Relaxed structures: Pnma Sr2Ge(010) on Pn-3m SiC2N4(111)

2 cells of Sr2Ge(010) on 2 of SiC2N4(111), with [001] along [10-1]; the film is strained by +0.3% and −1.9% in the plane and +0.8% along its normal. The learned potential PET-MAD placed the film on the substrate, for up to three pairs of terminations. DFT then relaxed up to 6 Å on each side of the interface, with the rest of the substrate held and the rest of the film rigid, and the same atoms of each slab alone.

The interface (40 C, 36 Ge, 80 N, 20 Si and 72 Sr atoms), relaxed in r2SCAN+rVV10:
248
Lattice="9.3895 0 0 0 16.2631 0 0 0 53.76" pbc="T T F"
N 8.855 0.623 6.822
N 4.161 8.755 6.822
C 9.133 0.301 7.942
C 4.439 8.433 7.942
N 8.308 3.932 8.007
N 3.613 12.063 8.007
N 6.016 3.112 8.133
C 7.15 3.517 8.099
N 1.321 11.244 8.133
C 2.455 11.649 8.099
N 1.472 5.182 8.197
Si 9.228 5.287 8.225
N 8.514 6.764 8.225
N 6.167 13.313 8.197
Si 4.534 13.419 8.225
N 3.819 14.895 8.225
N 3.306 3.602 8.348
C 2.371 4.34 8.299
C 8.805 7.964 8.342
N 8.001 11.734 8.348
C 7.066 12.471 8.299
C 4.111 16.096 8.342
N 4.302 0.99 8.445
N 8.996 9.121 8.445
Si 4.575 2.593 8.909
Si 9.269 10.725 8.909
N 4.748 8.079 9.109
N 0.054 16.21 9.109
N 4.727 2.706 10.547
N 0.033 10.837 10.547
Si 4.698 8.13 10.733
Si 0.003 16.261 10.733
N 0.006 1.569 11.404
N 3.333 7.343 11.379
N 6.06 7.33 11.373
N 4.701 9.701 11.404
N 1.365 15.461 11.373
N 8.028 15.474 11.379
C 0 2.711 11.764
C 4.695 2.711 11.764
C 2.347 6.776 11.764
C 7.042 6.776 11.764
C 0 10.842 11.764
C 4.695 10.842 11.764
C 2.347 14.908 11.764
C 7.042 14.908 11.764
N 0 3.844 12.164
N 1.366 6.21 12.164
N 8.024 6.21 12.164
N 4.695 11.975 12.164
N 3.329 14.341 12.164
N 6.061 14.341 12.164
Si 0 5.421 12.722
Si 4.695 13.553 12.722
N 4.695 2.711 12.966
N 0 10.842 12.966
N 0 5.421 14.395
N 4.695 13.553 14.395
Si 4.695 2.711 14.639
Si 0 10.842 14.639
N 3.329 1.922 15.196
N 6.061 1.922 15.196
N 4.695 4.288 15.196
N 1.366 10.053 15.196
N 8.024 10.053 15.196
N 0 12.419 15.196
C 2.347 1.355 15.597
C 7.042 1.355 15.597
C 0 5.421 15.597
C 4.695 5.421 15.597
C 2.347 9.487 15.597
C 7.042 9.487 15.597
C 0 13.553 15.597
C 4.695 13.553 15.597
N 1.366 0.789 15.998
N 8.024 0.789 15.998
N 4.695 6.554 15.998
N 3.329 8.92 15.998
N 6.061 8.92 15.998
N 0 14.686 15.998
Si 0 0 16.555
Si 4.695 8.132 16.555
N 0 5.421 16.799
N 4.695 13.553 16.799
N 0 0 18.228
N 4.695 8.132 18.228
Si 0 5.421 18.472
Si 4.695 13.553 18.472
N 1.366 4.632 19.029
N 8.024 4.632 19.029
N 0 6.998 19.029
N 3.329 12.764 19.029
N 6.061 12.764 19.029
N 4.695 15.13 19.029
C 0 0 19.43
C 4.695 0 19.43
C 2.347 4.066 19.43
C 7.042 4.066 19.43
C 0 8.132 19.43
C 4.695 8.132 19.43
C 2.347 12.197 19.43
C 7.042 12.197 19.43
N 4.69 1.138 19.818
N 6.06 3.506 19.845
N 1.371 11.621 19.828
N 8.025 11.618 19.805
N 3.304 3.512 19.914
N 9.385 9.242 19.902
Si 4.695 2.708 20.42
Si 9.387 10.848 20.421
N 4.62 8.222 20.633
N 9.336 16.175 20.631
N 6.638 6.728 21.855
C 7.736 6.235 22.009
N 4.708 2.656 22.139
N 8.824 5.717 22.102
Si 5.29 7.697 22.066
N 9.36 10.936 22.109
Si 0.358 15.859 22.211
N 1.7 14.857 22.408
C 2.646 14.159 22.704
N 5.505 11.477 22.755
C 5.582 2.141 22.886
N 2.142 5.439 22.9
C 3.094 6.187 22.908
C 5.58 10.286 22.858
N 6.196 14.189 22.905
C 7.315 14.637 22.91
N 0.636 1.091 22.951
N 4.098 6.883 22.979
N 5.715 9.067 23.034
N 3.546 13.397 22.99
N 8.426 15.143 23.047
C 0.467 2.282 23.062
C 0.036 11.676 23.087
N 0.38 3.453 23.366
Si 0.435 5.245 23.47
Si 5.135 12.96 23.645
N 6.318 1.686 23.715
N 0.093 12.315 24.121
Sr 3.149 3.175 24.303
Sr 2.358 11.816 25.269
Sr 5.415 16.018 25.265
Sr 5.081 7.811 25.387
Sr 7.712 3.02 25.521
Sr 0.026 14.804 25.637
Sr 8.001 10.983 25.838
Ge 5.336 12.809 25.917
Ge 2.511 0.522 25.974
Ge 5.151 4.769 26.042
Sr 9.264 6.864 26.118
Ge 2.3 8.856 26.103
Ge 7.007 0.54 28.064
Sr 4.352 2.429 28.079
Ge 7.024 8.744 28.142
Sr 0.633 1.505 28.193
Sr 3.095 6.383 28.172
Sr 4.4 10.534 28.204
Ge 0.579 12.763 28.154
Sr 3.176 14.688 28.224
Sr 6.954 13.671 28.314
Ge 0.407 4.646 28.401
Sr 6.839 5.523 28.371
Sr 0.655 9.601 28.437
Ge 2.376 0.689 30.871
Sr 7.802 2.831 30.872
Sr 2.193 3.917 30.87
Ge 5.216 4.764 30.869
Sr 9.172 6.887 30.871
Sr 5.405 7.998 30.87
Ge 2.376 8.82 30.871
Sr 7.802 10.963 30.872
Sr 2.193 12.048 30.87
Ge 5.216 12.895 30.869
Sr 9.172 15.018 30.871
Sr 5.405 16.129 30.87
Ge 7.077 0.606 33.463
Sr 0.709 1.452 33.463
Sr 4.493 2.541 33.463
Ge 0.527 4.681 33.463
Sr 6.887 5.505 33.462
Sr 3.117 6.61 33.462
Ge 7.077 8.737 33.463
Sr 0.709 9.583 33.463
Sr 4.493 10.673 33.463
Ge 0.527 12.813 33.463
Sr 6.887 13.637 33.462
Sr 3.117 14.742 33.462
Ge 2.376 0.689 36.054
Sr 7.802 2.831 36.055
Sr 2.193 3.917 36.053
Ge 5.216 4.764 36.052
Sr 9.172 6.887 36.054
Sr 5.405 7.998 36.053
Ge 2.376 8.82 36.054
Sr 7.802 10.963 36.055
Sr 2.193 12.048 36.053
Ge 5.216 12.895 36.052
Sr 9.172 15.018 36.054
Sr 5.405 16.129 36.053
Ge 7.077 0.606 38.646
Sr 0.709 1.452 38.646
Sr 4.493 2.541 38.646
Ge 0.527 4.681 38.646
Sr 6.887 5.505 38.645
Sr 3.117 6.61 38.645
Ge 7.077 8.737 38.646
Sr 0.709 9.583 38.646
Sr 4.493 10.673 38.646
Ge 0.527 12.813 38.646
Sr 6.887 13.637 38.645
Sr 3.117 14.742 38.645
Ge 2.376 0.689 41.238
Sr 7.802 2.831 41.239
Sr 2.193 3.917 41.236
Ge 5.216 4.764 41.236
Sr 9.172 6.887 41.237
Sr 5.405 7.998 41.237
Ge 2.376 8.82 41.238
Sr 7.802 10.963 41.239
Sr 2.193 12.048 41.236
Ge 5.216 12.895 41.236
Sr 9.172 15.018 41.237
Sr 5.405 16.129 41.237
Sr 0.717 1.494 43.756
Sr 6.868 5.562 43.762
Sr 0.717 9.626 43.756
Sr 6.868 13.693 43.762
Sr 4.474 2.503 43.91
Sr 3.114 6.569 43.896
Sr 4.474 10.635 43.91
Sr 3.114 14.701 43.896
Ge 7.037 0.581 43.982
Ge 0.546 4.645 43.975
Ge 7.037 8.713 43.982
Ge 0.546 12.777 43.975
Sr 7.839 2.903 46.138
Sr 9.14 6.968 46.136
Sr 7.839 11.035 46.138
Sr 9.14 15.099 46.136
Ge 2.216 0.685 46.255
Ge 5.37 4.75 46.261
Ge 2.216 8.817 46.255
Ge 5.37 12.881 46.261
Sr 2.584 3.707 46.862
Sr 4.998 7.766 46.865
Sr 2.584 11.838 46.862
Sr 4.998 15.898 46.865

The strained slab of Pnma Sr2Ge(010) alone (36 Ge and 72 Sr atoms), relaxed in r2SCAN+rVV10:
108
Lattice="9.3895 0 0 0 16.2631 0 0 0 35.84" pbc="T T F"
Sr 2.528 3.723 7.082
Sr 4.949 7.787 7.078
Sr 2.53 11.856 7.08
Sr 4.951 15.916 7.079
Ge 2.177 0.701 7.741
Ge 5.306 4.766 7.736
Ge 2.175 8.835 7.74
Ge 5.309 12.895 7.734
Sr 7.787 2.912 7.876
Sr 9.086 6.979 7.877
Sr 7.791 11.043 7.877
Sr 9.088 15.11 7.877
Ge 6.996 0.615 10.015
Sr 4.425 2.515 10.047
Ge 0.485 4.68 10.017
Ge 6.997 8.747 10.016
Sr 4.425 10.647 10.047
Ge 0.486 12.812 10.018
Sr 3.059 6.581 10.057
Sr 3.059 14.713 10.06
Sr 0.667 1.521 10.229
Sr 6.812 5.59 10.224
Sr 0.668 9.653 10.23
Sr 6.812 13.721 10.224
Ge 2.321 0.721 12.744
Sr 7.747 2.863 12.745
Sr 2.138 3.949 12.743
Ge 5.162 4.796 12.742
Sr 9.117 6.919 12.743
Sr 5.35 8.03 12.743
Ge 2.321 8.852 12.744
Sr 7.747 10.995 12.745
Sr 2.138 12.08 12.743
Ge 5.162 12.927 12.742
Sr 9.117 15.05 12.743
Sr 5.35 16.161 12.743
Ge 7.022 0.637 15.335
Sr 0.654 1.484 15.335
Sr 4.438 2.573 15.335
Ge 0.472 4.713 15.335
Sr 6.832 5.537 15.335
Sr 3.062 6.642 15.335
Ge 7.022 8.769 15.335
Sr 0.654 9.615 15.335
Sr 4.438 10.704 15.335
Ge 0.472 12.845 15.335
Sr 6.832 13.669 15.335
Sr 3.062 14.774 15.335
Ge 2.321 0.721 17.927
Sr 7.747 2.863 17.928
Sr 2.138 3.949 17.926
Ge 5.162 4.796 17.925
Sr 9.117 6.919 17.927
Sr 5.35 8.03 17.926
Ge 2.321 8.852 17.927
Sr 7.747 10.995 17.928
Sr 2.138 12.08 17.926
Ge 5.162 12.927 17.925
Sr 9.117 15.05 17.927
Sr 5.35 16.161 17.926
Ge 7.022 0.637 20.519
Sr 0.654 1.484 20.519
Sr 4.438 2.573 20.519
Ge 0.472 4.713 20.519
Sr 6.832 5.537 20.518
Sr 3.062 6.642 20.518
Ge 7.022 8.769 20.519
Sr 0.654 9.615 20.519
Sr 4.438 10.704 20.519
Ge 0.472 12.845 20.519
Sr 6.832 13.669 20.518
Sr 3.062 14.774 20.518
Ge 2.321 0.721 23.11
Sr 7.747 2.863 23.111
Sr 2.138 3.949 23.109
Ge 5.162 4.796 23.108
Sr 9.117 6.919 23.11
Sr 5.35 8.03 23.109
Ge 2.321 8.852 23.11
Sr 7.747 10.995 23.111
Sr 2.138 12.08 23.109
Ge 5.162 12.927 23.108
Sr 9.117 15.05 23.11
Sr 5.35 16.161 23.109
Sr 0.662 1.526 25.629
Sr 6.813 5.593 25.634
Sr 0.662 9.657 25.629
Sr 6.813 13.725 25.634
Sr 4.419 2.535 25.783
Ge 0.491 4.677 25.848
Sr 3.059 6.601 25.769
Sr 4.419 10.667 25.783
Ge 0.491 12.808 25.848
Sr 3.059 14.732 25.769
Ge 6.981 0.613 25.855
Ge 6.981 8.745 25.855
Sr 7.784 2.935 28.01
Sr 9.085 7 28.008
Sr 7.784 11.067 28.01
Sr 9.085 15.131 28.008
Ge 2.162 0.717 28.127
Ge 5.315 4.782 28.134
Ge 2.162 8.849 28.127
Ge 5.315 12.913 28.134
Sr 2.529 3.738 28.735
Sr 4.943 7.798 28.738
Sr 2.529 11.87 28.735
Sr 4.943 15.93 28.738
